Relaxed point defects in BaSr2Sc2CuLiTe2O5 (I-4m2)

Each is one defect in a periodic cell, named by the atoms that it adds and removes. Nearby atoms may have rearranged, and its site needn't be the most stable one. Unless it was free, the lattice is the bulk crystal's, which may come from another functional.

Ba in place of one Te atom (Ba10Cu9Li9O45Sc18Sr18Te17, charge +2, atomic moments summing to 0.7 μB), relaxed in r2SCAN:
126
Lattice="12.5737 0 0 0 12.5737 0 6.2868 6.2868 14.1469" pbc="T T T"
Ba 2.094 2.088 0.008
Ba 6.287 2.098 0.021
Ba 10.479 2.088 0.009
O 4.183 4.189 -0.001
O 12.572 4.183 0.004
Ba 2.102 6.287 0.018
Ba 6.286 6.276 0.011
Ba 10.472 6.287 0.015
Sc 12.574 8.392 1.935
Sc 4.187 4.191 1.995
Sc 8.388 4.192 1.995
Sc 12.574 4.212 1.994
Sc 4.204 8.39 1.959
Sc 8.371 8.388 1.957
Sc 4.187 12.591 1.977
Sc 8.387 12.591 1.976
Sc 12.574 12.582 1.985
O 2.092 4.215 2.238
O 6.287 4.189 2.224
O 10.482 4.216 2.237
O 4.197 6.296 2.227
O 8.378 6.296 2.228
O 12.576 6.312 2.23
O 2.097 8.385 2.194
O 6.287 8.388 2.205
O 10.477 8.384 2.192
O 4.206 10.487 2.221
O 8.368 10.487 2.219
O 12.575 10.476 2.194
O 2.095 12.593 2.226
O 6.287 12.594 2.244
O 10.479 12.593 2.224
O 4.184 2.104 2.261
O 8.391 2.104 2.261
O 12.575 2.116 2.271
Sr 2.114 10.469 3.592
Sr 10.46 10.467 3.586
Sr 2.05 2.142 3.718
Sr 6.287 2.113 3.709
Sr 10.525 2.143 3.715
Sr 2.11 6.324 3.686
Sr 6.286 6.286 3.69
Sr 10.465 6.323 3.685
Sr 6.288 10.481 3.679
Te 12.572 8.561 5.349
Te 4.195 4.222 5.389
Te 8.379 4.22 5.386
Te 12.577 4.479 5.408
Te 4.218 8.36 5.358
Te 8.356 8.358 5.355
Te 4.08 12.566 5.354
Te 8.501 12.562 5.355
Ba 12.55 12.221 6.585
Li 6.286 12.57 6.941
Li 6.287 4.208 7.041
Li 10.449 4.273 7.02
Li 14.697 4.276 7.021
Li 10.361 8.314 6.993
Li 14.782 8.315 6.992
Li 6.287 8.352 7.043
Cu 4.257 10.385 6.957
Cu 8.315 10.38 6.954
Cu 4.23 14.753 6.988
Cu 8.344 14.753 6.981
Cu 12.571 15.161 7.034
Cu 4.205 6.289 7.06
Cu 8.368 6.287 7.057
Cu 12.572 6.617 7.184
Cu 12.569 9.464 7.679
Li 9.396 12.546 7.697
Li 15.707 12.547 7.672
Te 6.288 10.505 8.642
Te 6.289 14.628 8.64
Te 10.523 14.657 8.609
Te 14.619 14.661 8.608
Te 6.288 6.285 8.689
Te 10.457 6.303 8.712
Te 14.686 6.305 8.713
Te 10.433 10.404 8.731
Te 14.703 10.408 8.725
Sr 8.36 8.362 10.428
Sr 16.784 8.364 10.424
Sr 8.379 16.76 10.382
Sr 12.573 16.771 10.403
Sr 16.767 16.76 10.38
Sr 12.572 8.335 10.524
Sr 8.347 12.567 10.536
Sr 12.572 12.558 10.482
Sr 16.797 12.568 10.526
O 8.38 14.674 11.849
O 12.573 14.664 11.845
O 16.766 14.674 11.844
O 8.379 6.27 11.866
O 12.573 6.263 11.89
O 16.767 6.271 11.866
O 6.284 8.379 11.884
O 10.467 8.373 11.915
O 14.678 8.374 11.913
O 8.373 10.468 11.887
O 12.573 10.469 11.89
O 16.772 10.469 11.882
O 6.284 12.568 11.912
O 10.472 12.566 11.883
O 14.672 12.566 11.879
O 6.284 16.759 11.862
O 10.472 16.757 11.861
O 14.674 16.757 11.861
Sc 6.286 6.28 12.132
Sc 10.466 6.276 12.139
Sc 14.68 6.276 12.138
Sc 6.285 14.686 12.13
Sc 10.481 14.675 12.129
Sc 14.665 14.675 12.128
Sc 6.285 10.456 12.173
Sc 10.469 10.462 12.159
Sc 14.677 10.463 12.158
O 6.287 6.296 14.123
O 10.473 6.284 14.131
O 14.674 6.285 14.13
O 14.678 10.478 14.145
O 6.285 14.68 14.106
O 10.481 14.673 14.114
O 14.667 14.672 14.113
Ba 8.38 16.776 14.098
Ba 12.574 16.779 14.119
Ba 16.766 16.777 14.097

Ba in place of one Te atom (Ba10Cu9Li9O45Sc18Sr18Te17, charge +4), relaxed in r2SCAN:
126
Lattice="12.5737 0 0 0 12.5737 0 6.2868 6.2868 14.1469" pbc="T T T"
Ba 2.103 6.286 0.027
Ba 10.473 6.287 0.017
Sc 8.368 4.202 1.948
Sc 8.368 8.371 1.949
Sc 12.575 12.573 1.915
Sc 4.208 4.2 1.952
Sc 12.575 4.185 1.97
Sc 4.209 8.373 1.952
Sc 12.576 8.388 1.971
Sc 4.188 12.573 1.968
Sc 8.389 12.574 1.965
O 4.202 2.098 2.213
O 8.375 2.099 2.21
O 2.096 4.205 2.203
O 6.288 4.191 2.195
O 10.48 4.208 2.199
O 4.195 6.287 2.215
O 8.382 6.287 2.213
O 2.096 8.366 2.204
O 6.288 8.381 2.194
O 10.48 8.365 2.2
O 4.204 10.476 2.213
O 8.374 10.476 2.21
O 6.289 12.573 2.232
O 12.577 6.286 2.251
O 2.07 12.574 2.309
O 10.506 12.572 2.306
O 12.576 2.07 2.361
O 12.574 10.502 2.362
Sr 2.163 2.176 3.609
Sr 10.414 2.179 3.598
Sr 2.163 10.4 3.606
Sr 10.413 10.394 3.601
Sr 6.29 2.109 3.674
Sr 2.116 6.286 3.685
Sr 6.288 6.287 3.681
Sr 10.462 6.287 3.682
Sr 6.291 10.465 3.675
Te 8.355 4.235 5.349
Te 8.356 8.337 5.348
Te 4.029 12.576 5.326
Te 8.58 12.573 5.334
Te 4.222 4.233 5.355
Te 12.573 4.156 5.382
Te 4.223 8.343 5.356
Te 12.573 8.42 5.379
Ba 12.503 12.572 6.619
Cu 4.265 10.382 6.92
Cu 8.318 10.375 6.907
Li 6.284 12.574 6.87
Cu 4.263 14.765 6.918
Cu 8.316 14.77 6.908
Li 6.29 4.22 7.035
Li 10.37 4.273 6.994
Li 14.774 4.273 6.993
Li 10.37 8.3 6.993
Li 14.774 8.3 6.991
Li 6.291 8.354 7.035
Cu 4.217 6.287 7.053
Cu 8.36 6.286 7.053
Cu 12.573 6.293 7.147
Cu 12.567 9.649 7.535
Cu 12.568 15.497 7.536
Li 15.887 12.573 7.719
Li 9.139 12.572 7.777
Te 6.296 10.538 8.6
Te 10.457 10.487 8.645
Te 14.679 10.482 8.636
Te 6.294 14.611 8.599
Te 10.457 14.655 8.64
Te 14.68 14.659 8.637
Te 6.289 6.287 8.679
Te 10.463 6.286 8.688
Te 14.684 6.288 8.686
Sr 8.366 8.375 10.384
Sr 16.781 8.376 10.375
Sr 8.366 16.771 10.38
Sr 16.782 16.772 10.378
Sr 12.573 8.346 10.471
Sr 12.573 12.573 10.507
Sr 12.572 16.8 10.471
Sr 8.329 12.573 10.576
Sr 16.818 12.574 10.551
O 8.378 6.285 11.843
O 16.769 6.289 11.842
O 12.574 10.473 11.846
O 12.574 14.674 11.846
O 12.573 6.287 11.896
O 6.284 8.382 11.85
O 10.465 8.381 11.872
O 14.681 8.382 11.869
O 8.373 10.464 11.862
O 16.773 10.464 11.85
O 6.284 12.573 11.95
O 10.471 12.573 11.868
O 14.677 12.573 11.859
O 8.373 14.685 11.862
O 16.773 14.684 11.853
O 6.286 16.765 11.852
O 10.464 16.765 11.873
O 14.682 16.765 11.87
Sc 6.286 6.287 12.096
Sc 10.461 6.287 12.128
Sc 14.686 6.287 12.125
Sc 10.477 10.467 12.13
Sc 14.671 10.469 12.126
Sc 10.477 14.679 12.13
Sc 14.672 14.679 12.127
Sc 6.285 10.447 12.16
Sc 6.285 14.7 12.16
O 6.287 6.286 14.101
O 10.44 6.287 14.126
O 14.708 6.287 14.124
Ba 8.408 8.387 14.074
Ba 12.574 8.373 14.133
Ba 16.74 8.386 14.073
O 6.286 10.418 14.141
O 10.476 10.477 14.111
O 14.672 10.48 14.108
Ba 12.573 12.573 14.139
O 6.286 14.728 14.142
O 10.477 14.668 14.111
O 14.673 14.667 14.109
Ba 8.408 16.76 14.078
Ba 12.575 16.774 14.131
Ba 16.74 16.761 14.071

Ba in place of one Te atom (Ba10Cu9Li9O45Sc18Sr18Te17, charge -2, atomic moments summing to 0.9 μB), loosely relaxed in r2SCAN:
126
Lattice="12.5737 0 0 0 12.5737 0 6.2868 6.2868 14.1469" pbc="T T T"
Ba 2.076 2.116 0.001
Ba 10.485 2.094 0.02
O 8.374 4.173 0.001
Sc 4.266 8.311 1.913
Sc 4.201 4.182 1.986
Sc 8.39 4.17 2.003
Sc 12.562 4.212 1.99
Sc 8.361 8.36 1.965
Sc 12.561 8.384 1.979
Sc 4.201 12.597 1.974
Sc 8.356 12.593 1.969
Sc 12.576 12.566 1.963
O 12.592 2.113 2.145
O 2.137 8.314 2.105
O 4.287 10.444 2.138
O 10.434 12.54 2.08
O 2.102 4.215 2.216
O 10.476 4.196 2.222
O 12.559 6.308 2.182
O 10.46 8.393 2.195
O 8.339 10.47 2.231
O 2.123 12.54 2.227
O 4.193 2.094 2.26
O 8.375 2.085 2.269
O 6.292 4.168 2.261
O 4.228 6.264 2.268
O 8.385 6.276 2.259
O 6.303 8.343 2.269
O 12.6 10.468 2.302
O 6.273 12.586 2.303
Sr 2.309 10.282 3.459
Sr 10.392 10.471 3.611
Sr 2.046 2.147 3.732
Sr 2.099 6.291 3.703
Sr 6.306 6.257 3.743
Sr 10.472 6.308 3.724
Sr 6.293 10.479 3.727
Sr 6.284 2.08 3.759
Sr 10.544 2.058 3.761
Ba 13.057 11.852 5.163
Te 12.555 4.369 5.339
Te 12.585 8.486 5.321
Te 4.167 4.165 5.444
Te 4.189 8.366 5.438
Te 8.404 4.163 5.45
Te 8.401 8.39 5.453
Te 4.018 12.537 5.462
Te 8.462 12.554 5.482
Cu 12.656 14.452 6.334
Li 14.558 4.055 7.042
Cu 12.554 6.418 6.996
Li 6.236 12.557 7.024
Li 10.567 4.088 7.065
Li 6.282 4.171 7.06
Cu 4.164 6.257 7.063
Cu 8.39 6.269 7.056
Li 6.287 8.398 7.07
Li 10.567 8.52 7.071
Li 14.597 8.48 7.059
Cu 4.134 10.462 7.081
Cu 8.356 10.484 7.109
Li 10.751 12.75 7.143
Cu 4.103 14.653 7.105
Cu 8.422 14.65 7.135
Li 14.44 12.774 7.416
Cu 12.492 11.003 7.764
Te 6.274 6.289 8.688
Te 10.478 6.308 8.672
Te 14.644 6.3 8.664
Te 6.249 10.483 8.72
Te 6.266 14.653 8.699
Te 10.305 10.436 8.91
Te 14.752 10.441 8.869
Te 10.429 14.716 8.859
Te 14.725 14.769 8.929
Sr 8.349 8.362 10.436
Sr 12.556 8.399 10.4
Sr 16.763 8.365 10.434
Sr 8.358 12.596 10.408
Sr 12.561 12.596 10.354
Sr 16.76 12.595 10.431
Sr 8.375 16.77 10.381
Sr 12.561 16.784 10.394
Sr 16.763 16.784 10.404
O 12.56 6.296 11.843
O 6.283 16.768 11.849
O 8.381 6.277 11.866
O 16.75 6.284 11.889
O 6.274 8.381 11.91
O 10.464 8.376 11.928
O 14.658 8.378 11.916
O 8.352 10.478 11.95
O 12.566 10.477 11.906
O 16.767 10.479 11.928
O 6.277 12.586 11.91
O 10.46 12.57 11.901
O 14.667 12.573 11.935
O 8.365 14.684 11.946
O 12.571 14.685 11.874
O 16.77 14.688 11.944
O 10.467 16.779 11.935
O 14.664 16.788 11.943
Sc 6.282 6.283 12.116
Sc 10.478 6.301 12.131
Sc 14.644 6.3 12.135
Sc 10.454 10.479 12.114
Sc 14.674 10.473 12.126
Sc 6.275 14.683 12.145
Sc 10.481 14.662 12.085
Sc 14.664 14.679 12.108
Sc 6.273 10.484 12.155
Ba 8.393 16.761 14.041
O 10.501 6.317 14.131
O 14.576 6.31 14.127
Ba 12.565 8.411 14.113
O 10.488 10.474 14.139
O 18.846 10.501 14.14
Ba 12.592 12.538 14.055
Ba 8.373 12.575 14.122
Ba 16.757 12.574 14.129
O 10.549 14.615 14.096
O 14.631 14.66 14.13
O 18.84 14.73 14.135
Ba 12.565 16.758 14.108
Ba 16.741 16.781 14.099
O 6.308 18.806 14.083

Ba in place of one Te atom (Ba10Cu9Li9O45Sc18Sr18Te17, charge +3, atomic moments summing to 0.3 μB), relaxed in r2SCAN:
126
Lattice="12.5737 0 0 0 12.5737 0 6.2868 6.2868 14.1469" pbc="T T T"
Ba 2.106 6.286 0.023
Ba 6.286 6.286 0.003
Ba 10.469 6.287 0.013
Sc 4.198 4.191 1.965
Sc 8.378 4.193 1.961
Sc 12.575 4.192 1.957
Sc 4.198 8.382 1.965
Sc 8.378 8.38 1.962
Sc 12.575 8.381 1.957
Sc 4.191 12.574 1.959
Sc 8.385 12.574 1.956
Sc 12.575 12.574 1.961
O 4.199 2.096 2.224
O 8.378 2.096 2.22
O 12.576 2.102 2.24
O 2.094 4.205 2.213
O 6.288 4.189 2.197
O 10.482 4.206 2.209
O 4.192 6.287 2.218
O 8.384 6.287 2.216
O 2.094 8.368 2.212
O 6.288 8.384 2.196
O 10.482 8.366 2.209
O 4.199 10.478 2.224
O 8.378 10.478 2.221
O 12.576 10.471 2.24
O 2.095 12.574 2.214
O 6.289 12.573 2.229
O 10.481 12.573 2.209
O 12.576 6.286 2.262
Sr 2.109 2.124 3.613
Sr 10.467 2.126 3.604
Sr 10.467 10.447 3.604
Sr 2.109 10.452 3.613
Sr 6.29 2.104 3.675
Sr 2.11 6.287 3.687
Sr 6.287 6.288 3.676
Sr 10.467 6.287 3.682
Sr 6.29 10.47 3.676
Te 8.361 4.225 5.345
Te 8.361 8.347 5.345
Te 4.063 12.574 5.327
Te 8.533 12.572 5.329
Te 4.214 4.223 5.35
Te 12.572 4.158 5.388
Te 4.214 8.353 5.351
Te 12.573 8.414 5.386
Ba 12.521 12.575 6.623
Cu 4.266 10.387 6.926
Cu 8.315 10.379 6.913
Li 6.284 12.573 6.89
Cu 4.266 14.76 6.923
Cu 8.314 14.766 6.912
Li 6.289 4.219 7.03
Li 10.372 4.271 6.995
Li 14.772 4.272 6.993
Cu 4.215 6.286 7.043
Cu 8.36 6.286 7.043
Li 10.373 8.302 6.995
Li 14.772 8.302 6.993
Li 6.289 8.355 7.029
Cu 12.573 6.289 7.14
Cu 12.569 9.649 7.544
Cu 12.568 15.5 7.548
Li 9.21 12.573 7.742
Li 15.824 12.574 7.688
Te 6.296 10.524 8.614
Te 6.293 14.62 8.612
Te 6.288 6.288 8.679
Te 10.46 6.285 8.691
Te 14.687 6.287 8.69
Te 10.448 10.468 8.662
Te 14.691 10.466 8.656
Te 10.444 14.678 8.662
Te 14.691 14.681 8.656
Sr 8.366 8.373 10.397
Sr 16.782 8.374 10.391
Sr 8.365 16.774 10.396
Sr 16.782 16.774 10.391
Sr 12.573 8.35 10.472
Sr 12.573 12.573 10.496
Sr 16.809 12.573 10.537
Sr 12.573 16.796 10.474
Sr 8.339 12.573 10.562
O 16.768 6.288 11.849
O 16.771 10.467 11.849
O 16.771 14.68 11.849
O 8.379 6.286 11.851
O 12.574 6.287 11.878
O 6.284 8.384 11.863
O 10.468 8.382 11.873
O 14.679 8.382 11.869
O 8.376 10.467 11.86
O 12.574 10.474 11.852
O 6.283 12.573 11.914
O 10.473 12.573 11.875
O 14.675 12.573 11.867
O 8.375 14.68 11.86
O 12.574 14.672 11.852
O 6.284 16.762 11.863
O 10.468 16.764 11.873
O 14.68 16.764 11.87
Sc 6.287 6.287 12.117
Sc 10.465 6.287 12.128
Sc 14.682 6.287 12.125
Sc 10.475 10.466 12.139
Sc 14.673 10.468 12.135
Sc 10.475 14.681 12.139
Sc 14.673 14.679 12.136
Sc 6.285 10.457 12.151
Sc 6.285 14.69 12.151
O 6.288 6.286 14.108
O 10.471 6.286 14.117
O 14.676 6.286 14.114
Ba 8.385 8.37 14.107
Ba 12.575 8.376 14.135
Ba 16.762 8.37 14.106
O 6.285 10.468 14.126
O 10.474 10.475 14.12
O 14.675 10.477 14.116
O 6.285 14.678 14.126
O 10.474 14.671 14.12
O 14.676 14.67 14.117
Ba 8.385 16.776 14.108
Ba 12.575 16.771 14.134
Ba 16.763 16.777 14.105

Ba in place of one Te atom (Ba10Cu9Li9O45Sc18Sr18Te17, charge +1, atomic moments summing to 1.2 μB), loosely relaxed in r2SCAN:
126
Lattice="12.5737 0 0 0 12.5737 0 6.2868 6.2868 14.1469" pbc="T T T"
Ba 2.098 2.093 0.008
Ba 10.478 2.09 -0.001
O 4.192 4.194 0.004
O 12.564 4.179 0.003
Ba 2.1 6.289 0.029
Ba 6.286 6.271 0.006
Ba 10.481 6.291 0.001
Sc 8.37 8.386 1.947
Sc 12.578 8.399 1.942
Sc 4.189 4.193 2
Sc 8.392 4.198 1.991
Sc 12.576 4.215 1.997
Sc 4.209 8.394 1.958
Sc 4.193 12.594 1.978
Sc 8.388 12.596 1.968
Sc 12.577 12.591 1.974
O 12.578 10.494 2.114
O 2.096 4.216 2.236
O 6.291 4.193 2.227
O 10.483 4.219 2.237
O 4.2 6.299 2.234
O 8.378 6.298 2.229
O 12.581 6.312 2.207
O 2.108 8.393 2.167
O 6.29 8.39 2.211
O 10.471 8.388 2.158
O 4.215 10.49 2.221
O 8.365 10.489 2.205
O 2.1 12.602 2.222
O 6.293 12.598 2.245
O 10.479 12.603 2.21
O 4.188 2.107 2.262
O 8.394 2.108 2.257
O 12.579 2.122 2.272
Sr 2.111 10.479 3.583
Sr 10.466 10.47 3.555
Sr 2.045 2.142 3.735
Sr 6.295 2.116 3.707
Sr 10.536 2.149 3.72
Sr 2.105 6.339 3.689
Sr 6.286 6.293 3.696
Sr 10.478 6.338 3.68
Sr 6.295 10.479 3.681
Te 12.567 8.608 5.24
Te 4.201 4.217 5.394
Te 8.386 4.222 5.382
Te 12.579 4.505 5.41
Te 4.204 8.374 5.379
Te 8.37 8.356 5.363
Te 4.118 12.565 5.351
Te 8.512 12.556 5.354
Ba 12.445 12.113 6.579
Li 6.298 4.207 7.042
Li 10.472 4.273 7.023
Li 14.684 4.291 7.02
Li 10.399 8.298 7.026
Li 14.73 8.306 7.016
Li 6.291 8.356 7.042
Cu 4.248 10.403 7.007
Cu 8.333 10.372 6.972
Li 6.292 12.554 6.957
Cu 4.242 14.743 7.007
Cu 8.369 14.76 6.973
Cu 12.588 15.109 6.958
Cu 4.212 6.288 7.055
Cu 8.364 6.281 7.056
Cu 12.568 6.782 7.434
Li 15.544 12.561 7.574
Cu 12.559 9.271 7.735
Li 9.346 12.549 7.732
Te 6.313 14.626 8.641
Te 10.546 14.645 8.592
Te 14.618 14.677 8.598
Te 6.289 6.285 8.69
Te 14.702 10.444 8.715
Te 6.301 10.495 8.652
Te 10.396 6.253 8.762
Te 14.746 6.266 8.759
Te 10.405 10.427 8.754
Sr 8.364 8.364 10.431
Sr 16.778 8.373 10.412
Sr 8.377 16.748 10.393
Sr 12.573 16.772 10.393
Sr 16.777 16.752 10.382
Sr 12.57 8.334 10.5
Sr 8.351 12.56 10.548
Sr 12.57 12.55 10.471
Sr 16.791 12.564 10.483
O 12.575 14.661 11.834
O 16.766 14.668 11.837
O 8.377 6.268 11.88
O 12.574 6.253 11.893
O 16.771 6.271 11.873
O 6.282 8.382 11.874
O 10.463 8.371 11.935
O 14.685 8.376 11.918
O 8.371 10.469 11.916
O 12.573 10.473 11.9
O 16.771 10.472 11.878
O 6.279 12.565 11.906
O 10.476 12.566 11.894
O 14.672 12.567 11.87
O 8.383 14.67 11.86
O 6.283 16.759 11.875
O 10.474 16.751 11.87
O 14.677 16.753 11.868
Sc 6.287 6.288 12.127
Sc 10.466 6.273 12.136
Sc 14.683 6.276 12.127
Sc 14.678 10.467 12.149
Sc 6.284 14.678 12.128
Sc 10.487 14.673 12.131
Sc 14.665 14.67 12.118
Sc 6.281 10.458 12.17
Sc 10.471 10.461 12.161
O 6.289 6.328 14.114
O 10.48 6.281 14.133
O 14.671 6.289 14.125
Ba 12.575 8.387 14.144
O 14.68 10.484 14.14
O 6.285 14.663 14.098
O 10.498 14.672 14.115
O 14.657 14.664 14.104
Ba 8.374 16.776 14.099
Ba 12.579 16.783 14.11
Ba 16.775 16.777 14.089

Ba in place of one Te atom (Ba10Cu9Li9O45Sc18Sr18Te17, charge -1, atomic moments summing to 0.4 μB), loosely relaxed in r2SCAN:
126
Lattice="12.5737 0 0 0 12.5737 0 6.2868 6.2868 14.1469" pbc="T T T"
O 4.169 0.017 0.015
O 8.403 0.018 0.018
O 12.575 4.152 0.006
Sc 4.242 8.329 1.928
Sc 8.333 8.331 1.93
Sc 12.573 12.569 1.896
Sc 4.202 4.184 1.986
Sc 8.371 4.184 1.988
Sc 12.573 4.202 2.004
Sc 12.573 8.375 1.959
Sc 4.184 12.586 2.008
Sc 8.389 12.586 2.01
O 2.123 8.34 2.14
O 10.451 8.342 2.143
O 2.101 4.204 2.217
O 10.472 4.206 2.214
O 12.574 6.294 2.19
O 4.248 10.454 2.191
O 8.326 10.455 2.193
O 12.574 10.473 2.244
O 4.189 2.089 2.27
O 8.383 2.089 2.272
O 12.574 2.074 2.308
O 6.286 4.161 2.264
O 4.212 6.269 2.258
O 8.363 6.269 2.259
O 6.287 8.35 2.259
O 2.078 12.541 2.327
O 10.497 12.541 2.331
O 6.286 12.581 2.292
Sr 2.246 10.311 3.559
Sr 10.327 10.313 3.562
Sr 2.099 6.305 3.712
Sr 6.287 6.259 3.743
Sr 10.475 6.307 3.714
Sr 6.285 10.47 3.731
Sr 6.285 2.078 3.765
Sr 2.095 2.177 3.759
Sr 10.477 2.177 3.758
Ba 12.583 12.066 4.949
Te 12.576 8.577 5.339
Te 12.573 4.408 5.365
Te 4.19 8.365 5.446
Te 8.382 8.367 5.45
Te 4.181 4.172 5.458
Te 8.392 4.175 5.458
Te 4.025 12.529 5.482
Te 8.546 12.526 5.478
Cu 12.554 14.536 6.422
Cu 12.572 6.475 6.994
Li 6.282 12.541 7.015
Li 10.559 4.116 7.068
Li 14.584 4.115 7.068
Li 6.285 4.17 7.074
Cu 4.172 6.265 7.078
Cu 8.398 6.267 7.081
Li 6.285 8.39 7.078
Li 10.541 8.491 7.067
Li 14.605 8.493 7.067
Cu 4.179 10.457 7.111
Cu 8.392 10.459 7.114
Cu 4.134 14.647 7.123
Cu 8.437 14.647 7.121
Li 10.735 12.736 7.247
Li 14.405 12.743 7.255
Cu 12.573 10.924 7.551
Te 6.285 6.285 8.695
Te 10.495 6.316 8.678
Te 14.648 6.316 8.675
Te 6.283 10.48 8.72
Te 6.286 14.642 8.693
Te 10.389 10.449 8.864
Te 14.754 10.449 8.864
Te 10.441 14.735 8.858
Te 14.704 14.741 8.864
Sr 12.573 12.584 10.328
Sr 8.377 8.368 10.413
Sr 12.574 8.388 10.411
Sr 16.769 8.368 10.412
Sr 8.378 12.585 10.408
Sr 16.768 12.585 10.411
Sr 8.383 16.772 10.382
Sr 12.573 16.791 10.4
Sr 16.764 16.774 10.382
O 8.385 6.28 11.868
O 12.574 6.294 11.905
O 16.762 6.281 11.871
O 6.285 8.379 11.884
O 10.472 8.371 11.938
O 14.674 8.372 11.94
O 8.37 10.471 11.936
O 12.573 10.474 11.893
O 16.776 10.47 11.94
O 6.285 12.571 11.91
O 10.475 12.569 11.906
O 14.67 12.569 11.91
O 8.372 14.681 11.927
O 12.573 14.678 11.859
O 16.774 14.681 11.93
O 6.285 16.766 11.867
O 10.473 16.781 11.937
O 14.675 16.782 11.941
Sc 6.286 6.289 12.093
Sc 10.472 10.475 12.112
Sc 14.673 10.475 12.113
Sc 6.286 14.67 12.127
Sc 10.487 14.665 12.084
Sc 14.66 14.667 12.086
Sc 10.478 6.294 12.155
Sc 14.669 6.294 12.158
Sc 6.286 10.473 12.151
Ba 12.574 12.542 14.044
Ba 8.403 16.732 14.05
O 6.29 6.283 14.079
Ba 8.398 8.415 14.124
Ba 12.573 8.394 14.131
Ba 16.748 8.418 14.127
O 10.492 10.466 14.138
O 14.652 10.466 14.14
Ba 8.384 12.569 14.116
Ba 16.762 12.568 14.115
O 10.525 14.64 14.102
O 14.621 14.641 14.105
O 6.287 14.698 14.12
Ba 16.745 16.732 14.056
Ba 12.573 16.763 14.12

Ba in place of one Te atom (Ba10Cu9Li9O45Sc18Sr18Te17, charge -3, atomic moments summing to 0.4 μB), loosely relaxed in r2SCAN:
126
Lattice="12.5737 0 0 0 12.5737 0 6.2868 6.2868 14.1469" pbc="T T T"
Ba 2.075 2.105 0.02
Ba 10.501 2.091 0.033
O 8.371 4.176 0
O 8.347 8.38 0.002
O 12.564 8.474 0.011
Sc 4.274 8.305 1.917
Sc 4.226 12.6 1.946
Sc 4.199 4.176 1.987
Sc 8.394 4.168 2.001
Sc 12.561 4.208 1.987
Sc 8.373 8.366 1.982
Sc 12.561 8.391 2.008
Sc 8.364 12.593 1.972
Sc 12.59 12.567 2.019
O 12.583 2.117 2.083
O 2.146 8.317 2.107
O 4.314 10.441 2.113
O 2.158 12.526 2.093
O 10.444 12.544 2.096
O 4.21 2.092 2.233
O 2.102 4.207 2.194
O 10.473 4.194 2.209
O 12.562 6.31 2.154
O 10.465 8.397 2.2
O 8.349 10.473 2.239
O 8.376 2.087 2.263
O 6.295 4.17 2.259
O 4.235 6.259 2.266
O 8.385 6.275 2.26
O 6.31 8.339 2.276
O 6.291 12.585 2.295
O 12.598 10.476 2.355
Sr 2.337 10.305 3.432
Sr 2.024 2.097 3.723
Sr 2.099 6.273 3.688
Sr 6.309 6.252 3.74
Sr 10.47 6.292 3.707
Sr 6.301 10.484 3.729
Sr 10.392 10.498 3.667
Sr 10.55 2.031 3.758
Sr 6.286 2.077 3.754
Te 12.542 4.322 5.289
Te 12.578 8.362 5.266
Ba 13.179 11.666 5.292
Te 4.153 4.163 5.434
Te 4.19 8.356 5.413
Te 4.042 12.555 5.432
Te 8.398 4.159 5.452
Te 8.401 8.391 5.456
Te 8.414 12.562 5.484
Cu 12.658 14.375 6.169
Li 14.514 3.939 7.013
Cu 4.159 6.253 7.047
Cu 12.548 6.35 6.991
Li 14.587 8.472 7.032
Cu 4.077 10.463 7.011
Li 6.216 12.569 7.026
Li 10.767 12.803 7.048
Li 10.578 4.058 7.056
Li 6.267 4.17 7.055
Cu 8.384 6.268 7.052
Li 6.275 8.405 7.063
Li 10.595 8.544 7.066
Cu 8.33 10.492 7.108
Cu 8.413 14.648 7.146
Cu 4.078 14.65 7.072
Li 14.361 12.916 7.449
Cu 12.431 11.087 7.872
Te 14.639 6.286 8.647
Te 6.27 6.293 8.684
Te 10.476 6.31 8.66
Te 6.221 10.492 8.712
Te 6.251 14.66 8.706
Te 14.741 10.472 8.841
Te 10.256 10.436 8.933
Te 10.42 14.712 8.881
Te 14.766 14.791 9.02
Sr 8.338 8.365 10.445
Sr 12.558 8.417 10.384
Sr 16.755 8.377 10.43
Sr 8.346 12.608 10.427
Sr 12.562 12.62 10.389
Sr 8.373 16.77 10.384
Sr 12.56 16.778 10.397
Sr 16.782 16.801 10.436
Sr 16.762 12.601 10.453
O 12.568 6.304 11.816
O 8.383 6.283 11.883
O 16.751 6.299 11.895
O 6.269 8.384 11.92
O 10.467 8.382 11.917
O 14.653 8.388 11.897
O 12.564 10.483 11.912
O 16.762 10.483 11.917
O 6.273 12.595 11.93
O 10.457 12.575 11.914
O 12.572 14.697 11.903
O 6.292 16.775 11.862
O 10.466 16.782 11.933
O 8.347 10.479 11.96
O 14.669 12.58 11.962
O 8.364 14.693 11.958
O 16.778 14.696 11.984
O 14.666 16.796 11.96
Sc 6.28 6.287 12.14
Sc 10.49 6.307 12.117
Sc 14.646 6.305 12.133
Sc 10.449 10.483 12.118
Sc 14.672 10.481 12.13
Sc 10.476 14.666 12.093
Sc 14.675 14.689 12.127
Sc 6.271 10.489 12.155
Sc 6.277 14.693 12.169
Ba 8.397 16.782 14.048
O 10.565 6.318 14.106
O 14.58 6.315 14.126
Ba 12.569 8.418 14.109
O 10.493 10.478 14.139
O 18.836 10.512 14.134
Ba 12.596 12.543 14.073
Ba 8.37 12.58 14.129
Ba 16.76 12.582 14.144
O 10.555 14.607 14.1
Ba 12.57 16.753 14.108
Ba 16.748 16.784 14.132
O 6.294 18.792 14.103
